Relaxed crystal structures

Li2NiF6 (P42/mnm), relaxed in r2SCAN+rVV10:
{"group": "P4_2/mnm", "cell": {"a": 4.493, "c": 8.612}, "sites": [["Ni", "2a", 0, 0, 0], ["Li", "4e", 0, 0, 0.3361], ["F", "4f", 0.2794, 0.2794, 0], ["F", "8j", 0.3108, 0.3108, 0.348]]}

Li4CoO2F3 (R-3m), relaxed in r2SCAN+rVV10:
{"group": "R-3m", "cell": {"a": 2.805, "c": 34.535}, "sites": [["Co", "3a", 0, 0, 0], ["O", "6c", 0, 0, 0.3039], ["Li", "6c", 0, 0, 0.4005], ["F", "6c", 0, 0, 0.1002], ["Li", "6c", 0, 0, 0.1999], ["F", "3b", 0, 0, 0.5]]}

Li4NbO2F3 (P63/mmc), relaxed in r2SCAN+rVV10:
{"group": "P6_3/mmc", "cell": {"a": 2.872, "c": 24.056}, "sites": [["Nb", "2d", "2/3", "1/3", 0.25], ["O", "4f", "1/3", "2/3", 0.1947], ["Li", "4e", 0, 0, 0.1414], ["F", "4f", "2/3", "1/3", 0.0944], ["Li", "4f", "1/3", "2/3", 0.0472], ["F", "2a", 0, 0, 0]]}

Li9Ni2O4F5 (Immm), relaxed in r2SCAN+rVV10:
{"group": "Immm", "cell": {"a": 3.871, "b": 2.776, "c": 31.504}, "sites": [["Li", "2a", 0, 0, 0], ["F", "2b", 0.5, 0, 0], ["Li", "4i", 0, 0, 0.4556], ["F", "4j", 0.5, 0, 0.4547], ["Li", "4i", 0, 0, 0.092], ["F", "4j", 0.5, 0, 0.0894], ["Li", "4i", 0, 0, 0.3695], ["O", "4j", 0.5, 0, 0.359], ["Ni", "4i", 0, 0, 0.1807], ["Li", "4i", 0, 0, 0.2647], ["O", "4j", 0.5, 0, 0.2794]]}

Li9Pd2O4F5 (Immm), relaxed in r2SCAN+rVV10:
{"group": "Immm", "cell": {"a": 3.833, "b": 2.933, "c": 32.348}, "sites": [["Li", "2a", 0, 0, 0], ["F", "2b", 0.5, 0, 0], ["Li", "4i", 0, 0, 0.4571], ["F", "4j", 0.5, 0, 0.4562], ["Li", "4i", 0, 0, 0.089], ["F", "4j", 0.5, 0, 0.0867], ["Li", "4i", 0, 0, 0.3739], ["O", "4j", 0.5, 0, 0.3643], ["Pd", "4i", 0, 0, 0.179], ["Li", "4i", 0, 0, 0.2642], ["O", "4j", 0.5, 0, 0.2775]]}

Li4VO2F3 (P63/mmc), relaxed in r2SCAN+rVV10:
{"group": "P6_3/mmc", "cell": {"a": 2.744, "c": 23.903}, "sites": [["V", "2d", "2/3", "1/3", 0.25], ["O", "4f", "1/3", "2/3", 0.1993], ["Li", "4e", 0, 0, 0.1451], ["F", "4f", "2/3", "1/3", 0.0968], ["Li", "4f", "1/3", "2/3", 0.0484], ["F", "2a", 0, 0, 0]]}

LiVO2 (Cm), no spin, relaxed in r2SCAN+rVV10:
{"group": "Cm", "cell": {"a": 4.828, "b": 8.354, "c": 5.189, "beta": 107.99}, "sites": [["V", "2a", 0.0365, 0, 0], ["V", "4b", 0.4654, 0.1435, -0.0018], ["Li", "2a", 0.5078, 0, 0.5159], ["Li", "4b", 0.4866, 0.3303, 0.496], ["O", "2a", 0.7362, 0, 0.2371], ["O", "4b", 0.7342, 0.3312, 0.2366], ["O", "2a", 0.229, 0, 0.7198], ["O", "4b", 0.2499, 0.3338, 0.7808]]}

Li4CuO2F3 (C2/m), relaxed in r2SCAN+rVV10:
{"group": "C2/m", "cell": {"a": 9.432, "b": 2.728, "c": 7.102, "beta": 113.42}, "sites": [["Cu", "2a", 0, 0, 0], ["O", "4i", 0.5866, 0, 0.9079], ["F", "4i", 0.2208, 0, 0.3227], ["Li", "4i", 0.3941, 0, 0.592], ["Li", "4i", 0.8086, 0, 0.2142], ["F", "2c", 0, 0, 0.5]]}

Li9Cu2O2F7 (I4/mmm), relaxed in r2SCAN+rVV10:
{"group": "I4/mmm", "cell": {"a": 2.836, "c": 43.388}, "sites": [["Li", "2a", 0, 0, 0], ["F", "2b", 0, 0, 0.5], ["F", "4e", 0, 0, 0.0455], ["Li", "4e", 0, 0, 0.4544], ["Li", "4e", 0, 0, 0.0908], ["F", "4e", 0, 0, 0.4088], ["F", "4e", 0, 0, 0.1361], ["Li", "4e", 0, 0, 0.3619], ["Cu", "4e", 0, 0, 0.1834], ["O", "4e", 0, 0, 0.2233], ["Li", "4e", 0, 0, 0.2692]]}

Li4CoO2F3 (R-3m), no spin, relaxed in r2SCAN+rVV10:
{"group": "R-3m", "cell": {"a": 2.796, "c": 69.614}, "sites": [["Co", "3a", 0, 0, 0], ["O", "6c", 0, 0, 0.3481], ["Li", "6c", 0, 0, 0.0346], ["F", "6c", 0, 0, 0.2825], ["Li", "6c", 0, 0, 0.4007], ["F", "6c", 0, 0, 0.0839], ["Li", "6c", 0, 0, 0.233], ["F", "6c", 0, 0, 0.4502], ["Li", "6c", 0, 0, 0.1333], ["O", "6c", 0, 0, 0.1813], ["Co", "3b", 0, 0, 0.5]]}
